Relaxed crystal structures

FePtInO5 (R3m), relaxed in r2SCAN+U:
{"group": "R3m", "cell": {"a": 3.234, "c": 31.424}, "sites": [["Fe", "3a", 0, 0, 0], ["Pt", "3a", 0, 0, 0.2262], ["In", "3a", 0, 0, 0.4343], ["O", "3a", 0, 0, 0.0589], ["O", "3a", 0, 0, 0.5323], ["O", "3a", 0, 0, 0.6543], ["O", "3a", 0, 0, 0.7964], ["O", "3a", 0, 0, 0.921]]}

FePtInO5 (Pbam), relaxed in r2SCAN+U:
{"group": "Pbam", "cell": {"a": 7.239, "b": 8.486, "c": 5.922}, "sites": [["In", "4g", 0.1285, 0.1578, 0], ["Pt", "4f", 0, 0.5, 0.2487], ["Fe", "4h", 0.3938, 0.3457, 0.5], ["O", "4e", 0, 0, 0.2637], ["O", "4g", 0.1564, 0.4185, 0], ["O", "4h", 0.1416, 0.4033, 0.5], ["O", "8i", 0.3638, 0.2034, 0.2384]]}

FePtInO5 (Cc), relaxed in r2SCAN+U:
{"group": "Cc", "cell": {"a": 10.693, "b": 5.251, "c": 7.101, "beta": 111.89}, "sites": [["Pt", "4a", 0, -0.0003, 0], ["Fe", "4a", 0.1368, 0.4938, 0.2385], ["In", "4a", 0.858, 0.4918, 0.2596], ["O", "4a", 0.0026, 0.8098, 0.2504], ["O", "4a", 0.085, 0.6652, 0.9618], ["O", "4a", 0.9251, 0.3312, 0.0472], ["O", "4a", 0.1752, 0.1707, 0.1441], ["O", "4a", 0.8122, 0.8598, 0.8586]]}

FePtInO5 (P-1), relaxed in r2SCAN+U:
{"group": "P-1", "cell": {"a": 7.784, "b": 8.794, "c": 6.213, "alpha": 92.81, "beta": 101.04, "gamma": 105.59}, "sites": [["Pt", "2i", 0.3141, 0.7013, 0.4521], ["Pt", "2i", 0.2978, 0.6998, 0.95], ["In", "2i", 0.1223, 0.3727, 0.6234], ["In", "2i", 0.109, 0.9306, 0.1794], ["Fe", "2i", 0.3163, 0.052, 0.7283], ["Fe", "2i", 0.3069, 0.346, 0.171], ["O", "2i", 0.1124, 0.1615, 0.1202], ["O", "2i", 0.1277, 0.6781, 0.1734], ["O", "2i", 0.2907, 0.4697, 0.9355], ["O", "2i", 0.2963, 0.9271, 0.9616], ["O", "2i", 0.1184, 0.1409, 0.6588], ["O", "2i", 0.1275, 0.6331, 0.6395], ["O", "2i", 0.3012, 0.4696, 0.4223], ["O", "2i", 0.3024, 0.9258, 0.4724], ["O", "2i", 0.5193, 0.2684, 0.2436], ["O", "2i", 0.5194, 0.244, 0.7638]]}

FePtInO5 (Cc), relaxed in r2SCAN+U:
{"group": "Cc", "cell": {"a": 12.683, "b": 5.155, "c": 5.464, "beta": 98.23}, "sites": [["Pt", "4a", 0.25, 0.2523, 0], ["Fe", "4a", 0.4238, 0.2436, 0.4286], ["In", "4a", 0.5664, 0.244, 0.0179], ["O", "4a", 0.2019, 0.5527, 0.1838], ["O", "4a", 0.2867, 0.9159, 0.838], ["O", "4a", 0.0956, 0.1231, 0.913], ["O", "4a", 0.3999, 0.4129, 0.0819], ["O", "4a", 0.9823, 0.5511, 0.7167]]}

FePtInO5 (P2/m), relaxed in r2SCAN+U:
{"group": "P2/m", "cell": {"a": 11.624, "b": 3.216, "c": 10.845, "beta": 100.57}, "sites": [["Pt", "1a", 0, 0, 0], ["Pt", "1d", 0.5, 0, 0], ["Pt", "2n", 0.5887, 0.5, 0.297], ["In", "2n", 0.9207, 0.5, 0.7], ["In", "2m", 0.6614, 0, 0.6075], ["Fe", "2n", 0.7295, 0.5, 0.9133], ["Fe", "2m", 0.846, 0, 0.3979], ["O", "2n", 0.7349, 0.5, 0.7397], ["O", "2m", 0.8456, 0, 0.5739], ["O", "2m", 0.9791, 0, 0.8147], ["O", "2n", 0.6275, 0.5, 0.4825], ["O", "2n", 0.9166, 0.5, 0.3712], ["O", "2m", 0.4834, 0, 0.2976], ["O", "2n", 0.8907, 0.5, -0.0085], ["O", "2m", 0.6955, 0, 0.2937], ["O", "2m", 0.6604, 0, 0.9523], ["O", "2n", 0.5609, 0.5, 0.1073]]}

FePtInO5 (P1), relaxed in r2SCAN+U:
{"group": "P1", "cell": {"a": 6.853, "b": 7.087, "c": 14.755, "alpha": 89.21, "beta": 89.94, "gamma": 89.84}, "sites": [["Fe", "1a", 0, 0, 0], ["Fe", "1a", 0.004, 0.5286, 0.9767], ["Fe", "1a", 0.2449, 0.2499, 0.84], ["Fe", "1a", 0.2587, 0.7644, 0.8339], ["Fe", "1a", 0.4981, 0.5349, 0.9775], ["Fe", "1a", 0.5067, 0.0043, 0.0007], ["Fe", "1a", 0.737, 0.2673, 0.8291], ["Fe", "1a", 0.7601, 0.7471, 0.8236], ["Pt", "1a", 0.001, 0.5116, 0.6666], ["Pt", "1a", 0.0063, 0.0224, 0.3265], ["Pt", "1a", 0.2525, 0.2859, 0.1527], ["Pt", "1a", 0.2549, 0.7716, 0.1553], ["Pt", "1a", 0.5004, 0.0225, 0.3265], ["Pt", "1a", 0.5046, 0.5127, 0.6663], ["Pt", "1a", 0.7527, 0.2647, 0.4975], ["Pt", "1a", 0.7533, 0.7702, 0.4976], ["In", "1a", 0.0019, 0.5203, 0.3288], ["In", "1a", 0.0058, 0.0165, 0.6758], ["In", "1a", 0.2525, 0.768, 0.5004], ["In", "1a", 0.253, 0.2667, 0.5001], ["In", "1a", 0.4996, 0.0144, 0.6752], ["In", "1a", 0.5047, 0.5214, 0.3289], ["In", "1a", 0.7522, 0.2704, 0.1579], ["In", "1a", 0.7551, 0.7834, 0.1633], ["O", "1a", 0.0104, 0.196, 0.915], ["O", "1a", 0.0113, 0.3476, 0.0765], ["O", "1a", 0.0216, 0.7323, 0.0735], ["O", "1a", 0.0298, 0.2989, 0.753], ["O", "1a", 0.0337, 0.7197, 0.7523], ["O", "1a", 0.0372, 0.2398, 0.2404], ["O", "1a", 0.0379, 0.8074, 0.242], ["O", "1a", 0.2523, 0.5123, 0.9109], ["O", "1a", 0.253, 0.0097, 0.7808], ["O", "1a", 0.2526, 0.0154, 0.5858], ["O", "1a", 0.2532, 0.0208, 0.3934], ["O", "1a", 0.2528, 0.5134, 0.6012], ["O", "1a", 0.253, 0.5197, 0.413], ["O", "1a", 0.2543, 0.0287, 0.083], ["O", "1a", 0.2536, 0.5249, 0.2195], ["O", "1a", 0.4692, 0.2389, 0.2394], ["O", "1a", 0.4696, 0.8067, 0.2431], ["O", "1a", 0.4711, 0.3027, 0.754], ["O", "1a", 0.476, 0.723, 0.7507], ["O", "1a", 0.4901, 0.3424, 0.0736], ["O", "1a", 0.4929, 0.7303, 0.0759], ["O", "1a", 0.505, 0.8041, 0.913], ["O", "1a", 0.5162, 0.1932, 0.9109], ["O", "1a", 0.5341, 0.7344, 0.5823], ["O", "1a", 0.5345, 0.238, 0.4098], ["O", "1a", 0.5347, 0.2937, 0.5836], ["O", "1a", 0.5347, 0.8038, 0.4108], ["O", "1a", 0.7508, 0.5038, 0.9165], ["O", "1a", 0.7522, 0.01, 0.7651], ["O", "1a", 0.7525, 0.5112, 0.7348], ["O", "1a", 0.7528, 0.0155, 0.5614], ["O", "1a", 0.7535, 0.0247, 0.2606], ["O", "1a", 0.7531, 0.5194, 0.4353], ["O", "1a", 0.7533, 0.5235, 0.2388], ["O", "1a", 0.7537, 0.0241, 0.0659], ["O", "1a", 0.9714, 0.2373, 0.41], ["O", "1a", 0.9707, 0.2944, 0.583], ["O", "1a", 0.9714, 0.735, 0.5832], ["O", "1a", 0.9721, 0.8032, 0.4106], ["O", "1a", 0.9792, 0.8034, 0.9116]]}

FePtInO5 (Cm), relaxed in r2SCAN+U:
{"group": "Cm", "cell": {"a": 29.516, "b": 6.851, "c": 7.087, "beta": 90.83}, "sites": [["Fe", "2a", 0.5, 0, 0], ["Fe", "2a", 0.505, 0, 0.4807], ["Fe", "2a", 0.0097, 0, 0.4927], ["Fe", "2a", 0.0078, 0, 0.9797], ["Fe", "4b", 0.0785, 0.2562, 0.2092], ["Fe", "4b", 0.0898, 0.2548, 0.7401], ["Pt", "2a", 0.3383, 0, 0.4783], ["Pt", "2a", 0.3386, 0, 0.9725], ["Pt", "2a", 0.6661, 0, 0.4572], ["Pt", "2a", 0.6678, 0, 0.972], ["Pt", "4b", 0.4227, 0.2487, 0.2319], ["Pt", "4b", 0.2529, 0.2529, 0.7206], ["In", "2a", 0.1682, 0, 0.473], ["In", "2a", 0.1709, 0, 0.9589], ["In", "2a", 0.8396, 0, 0.4763], ["In", "2a", 0.8399, 0, 0.9752], ["In", "4b", 0.2541, 0.248, 0.2221], ["In", "4b", 0.4275, 0.2537, 0.728], ["O", "2a", 0.2088, 0, 0.2198], ["O", "2a", 0.3073, 0, 0.2233], ["O", "2a", 0.5454, 0, 0.2324], ["O", "2a", 0.4565, 0, 0.2357], ["O", "2a", 0.2197, 0, 0.7186], ["O", "2a", 0.1205, 0, 0.7183], ["O", "2a", 0.3703, 0, 0.7273], ["O", "2a", 0.4717, 0, 0.7362], ["O", "2a", 0.6996, 0, 0.2187], ["O", "2a", 0.796, 0, 0.2231], ["O", "2a", 0.8901, 0, 0.229], ["O", "2a", 0.0484, 0, 0.2382], ["O", "2a", 0.632, 0, 0.7147], ["O", "2a", 0.7864, 0, 0.7219], ["O", "2a", 0.8828, 0, 0.728], ["O", "2a", 0.9811, 0, 0.7344], ["O", "4b", 0.3813, 0.2182, 0.0081], ["O", "4b", 0.1277, 0.2629, 0.012], ["O", "4b", 0.4659, 0.2789, 0.0246], ["O", "4b", 0.127, 0.2605, 0.3989], ["O", "4b", 0.381, 0.2184, 0.4491], ["O", "4b", 0.466, 0.2827, 0.4438], ["O", "4b", 0.2945, 0.2183, 0.5052], ["O", "4b", 0.2095, 0.2838, 0.5039], ["O", "4b", 0.5454, 0.2333, 0.5496], ["O", "4b", 0.2112, 0.2842, 0.9364], ["O", "4b", 0.2951, 0.2188, 0.9391], ["O", "4b", 0.5463, 0.2445, 0.9398]]}

FePtInO5 (P1), relaxed in r2SCAN+U:
{"group": "P1", "cell": {"a": 6.894, "b": 6.861, "c": 17.503, "alpha": 89.94, "beta": 89.87, "gamma": 119.88}, "sites": [["In", "1a", 0, 0, 0], ["Pt", "1a", 0.5006, 0.5, -0.0021], ["Pt", "1a", 0.5006, 0.0013, -0.0018], ["Pt", "1a", -0.0011, 0.4998, -0.0022], ["Pt", "1a", 0.3316, 0.6651, 0.1661], ["In", "1a", 0.8316, 0.1641, 0.1688], ["In", "1a", 0.8325, 0.6666, 0.1692], ["In", "1a", 0.331, 0.1645, 0.1688], ["In", "1a", 0.6648, 0.3318, 0.3363], ["Pt", "1a", 0.1656, 0.8311, 0.3368], ["Pt", "1a", 0.1632, 0.3304, 0.3353], ["Pt", "1a", 0.6632, 0.8296, 0.3371], ["Fe", "1a", -0.01, -0.0091, 0.5093], ["Fe", "1a", 0.4611, 0.4726, 0.4903], ["In", "1a", 0.4982, -0.0021, 0.5018], ["In", "1a", -0.0056, 0.5033, 0.5013], ["Fe", "1a", 0.3342, 0.6663, 0.6663], ["Fe", "1a", 0.8294, 0.166, 0.6675], ["Fe", "1a", 0.8331, 0.6697, 0.6703], ["Fe", "1a", 0.3301, 0.1705, 0.6665], ["Pt", "1a", 0.6661, 0.333, 0.8303], ["Fe", "1a", 0.1732, 0.8372, 0.842], ["In", "1a", 0.1658, 0.3332, 0.8342], ["Fe", "1a", 0.6709, 0.8322, 0.8416], ["O", "1a", 0.8124, 0.1864, 0.0313], ["O", "1a", 0.8133, 0.628, 0.0308], ["O", "1a", 0.3724, 0.1862, 0.0314], ["O", "1a", 0.1887, 0.814, 0.9633], ["O", "1a", 0.1863, 0.372, 0.965], ["O", "1a", 0.6272, 0.8146, 0.9631], ["O", "1a", 0.4785, 0.5207, 0.1115], ["O", "1a", 0.4786, 0.9573, 0.112], ["O", "1a", 0.042, 0.5212, 0.1114], ["O", "1a", -0.0009, -0.0012, 0.124], ["O", "1a", 0.1854, 0.8083, 0.2216], ["O", "1a", 0.1844, 0.374, 0.2206], ["O", "1a", 0.62, 0.8088, 0.2217], ["O", "1a", 0.6648, 0.3319, 0.2099], ["O", "1a", 0.8505, 0.1432, 0.3029], ["O", "1a", 0.8515, 0.704, 0.3036], ["O", "1a", 0.2924, 0.145, 0.3022], ["O", "1a", 0.4738, 0.5157, 0.3692], ["O", "1a", 0.4793, 0.9598, 0.3691], ["O", "1a", 0.0355, 0.5157, 0.3694], ["O", "1a", 0.1447, 0.8572, 0.4496], ["O", "1a", 0.1446, 0.2803, 0.4475], ["O", "1a", 0.705, 0.8407, 0.4506], ["O", "1a", 0.654, 0.3436, 0.4595], ["O", "1a", 0.8405, 0.1614, 0.5574], ["O", "1a", 0.8696, 0.6999, 0.5642], ["O", "1a", 0.3192, 0.1809, 0.5573], ["O", "1a", 0.3363, 0.6502, 0.5475], ["O", "1a", 0.0068, 0.0127, 0.6791], ["O", "1a", 0.5027, 0.5091, 0.6713], ["O", "1a", 0.4956, -0.0045, 0.6598], ["O", "1a", 0.0139, 0.5009, 0.6695], ["O", "1a", 0.8125, 0.1627, 0.7819], ["O", "1a", 0.8257, 0.6534, 0.7826], ["O", "1a", 0.3511, 0.1657, 0.7818], ["O", "1a", 0.3414, 0.6867, 0.7918], ["O", "1a", 0.5257, 0.4869, 0.8833], ["O", "1a", 0.5192, 0.0392, 0.8844], ["O", "1a", 0.9595, 0.4853, 0.8833], ["O", "1a", 0.9935, 0.9839, 0.876]]}

FePtInO5 (Cm), relaxed in r2SCAN+U:
{"group": "Cm", "cell": {"a": 11.915, "b": 6.88, "c": 17.482, "beta": 90.05}, "sites": [["Fe", "2a", 0, 0, 0], ["Fe", "2a", 0.0001, 0, 0.5043], ["Fe", "2a", 0.1676, 0, 0.6601], ["Fe", "2a", 0.331, 0, 0.8387], ["Fe", "2a", 0.6671, 0, 0.1731], ["Fe", "2a", 0.8321, 0, 0.8405], ["Fe", "4b", 0.0828, 0.2499, 0.8384], ["Pt", "2a", 0.1673, 0, 0.1722], ["Pt", "2a", 0.3341, 0, 0.3403], ["Pt", "2a", 0.5013, 0, 0.5065], ["Pt", "2a", 0.6673, 0, 0.675], ["Pt", "4b", 0.2502, 0.2511, 0.5064], ["Pt", "4b", 0.4172, 0.2498, 0.1723], ["In", "2a", 0.5006, 0, 0.0104], ["In", "2a", 0.8344, 0, 0.3376], ["In", "4b", 0.0838, 0.2493, 0.3378], ["In", "4b", 0.25, 0.2502, 0.0103], ["In", "4b", 0.4183, 0.2513, 0.6679], ["O", "2a", 0.0007, 0, 0.3876], ["O", "2a", 0.0098, 0, 0.6201], ["O", "2a", 0.1441, 0, 0.0591], ["O", "2a", 0.1864, 0, 0.5392], ["O", "2a", 0.1879, 0, 0.2865], ["O", "2a", 0.3241, 0, 0.7162], ["O", "2a", 0.3335, 0, 0.9569], ["O", "2a", 0.4809, 0, 0.3936], ["O", "2a", 0.4839, 0, 0.1423], ["O", "2a", 0.4956, 0, 0.8363], ["O", "2a", 0.5215, 0, 0.6209], ["O", "2a", 0.6672, 0, 0.0589], ["O", "2a", 0.6672, 0, 0.2925], ["O", "2a", 0.8166, 0, 0.475], ["O", "2a", 0.8254, 0, 0.7244], ["O", "2a", 0.8406, 0, 0.9495], ["O", "2a", 0.8506, 0, 0.2038], ["O", "2a", 1.0001, 0, 0.8297], ["O", "4b", 0.0756, 0.2249, 0.2039], ["O", "4b", 0.0803, 0.2426, 0.9483], ["O", "4b", 0.0913, 0.2589, 0.7242], ["O", "4b", 0.0921, 0.2739, 0.4754], ["O", "4b", 0.2374, 0.2772, 0.6205], ["O", "4b", 0.2527, 0.2467, 0.8403], ["O", "4b", 0.2589, 0.2249, 0.1422], ["O", "4b", 0.2607, 0.2202, 0.3934], ["O", "4b", 0.4072, 0.2193, 0.2866], ["O", "4b", 0.4088, 0.2257, 0.5375], ["O", "4b", 0.4286, 0.2838, 0.0594]]}

FePtInO5 (P21), relaxed in r2SCAN+U:
{"group": "P2_1", "cell": {"a": 6.91, "b": 7.089, "c": 15.058, "beta": 102.02}, "sites": [["Fe", "2a", 0.034, 0, 0.0049], ["Fe", "2a", 0.1383, 0.7226, 0.8209], ["Fe", "2a", 0.3521, 0.2124, 0.1671], ["Fe", "2a", 0.4584, 0.5076, 0.9934], ["Pt", "2a", 0.0003, 0.6962, 0.5011], ["Pt", "2a", 0.1741, 0.4506, 0.3298], ["Pt", "2a", 0.3265, 0.9504, 0.6716], ["Pt", "2a", 0.3446, 0.7078, 0.158], ["In", "2a", 0.1531, 0.2051, 0.8397], ["In", "2a", 0.1767, 0.946, 0.329], ["In", "2a", 0.3286, 0.4477, 0.672], ["In", "2a", 0.4992, 0.1986, 0.4992], ["O", "2a", 0.0277, 0.4457, 0.5618], ["O", "2a", 0.0678, 0.7515, 0.0711], ["O", "2a", 0.1039, 0.9615, 0.7319], ["O", "2a", 0.1117, 0.4544, 0.7533], ["O", "2a", 0.1422, 0.9312, 0.9031], ["O", "2a", 0.1538, 0.2405, 0.2376], ["O", "2a", 0.1705, 0.6681, 0.2455], ["O", "2a", 0.1783, 0.2292, 0.4124], ["O", "2a", 0.1839, 0.6639, 0.4163], ["O", "2a", 0.1972, 0.5527, 0.9263], ["O", "2a", 0.2558, 0.73, 0.589], ["O", "2a", 0.2586, 0.1639, 0.5853], ["O", "2a", 0.2942, 0.0894, 0.0547], ["O", "2a", 0.3388, 0.451, 0.0991], ["O", "2a", 0.3757, 0.9527, 0.2266], ["O", "2a", 0.3826, 0.7392, 0.7649], ["O", "2a", 0.3979, 0.1685, 0.7579], ["O", "2a", 0.453, 0.4433, 0.3932], ["O", "2a", 0.4646, 0.9487, 0.4169], ["O", "2a", 0.4724, 0.2535, 0.932]]}
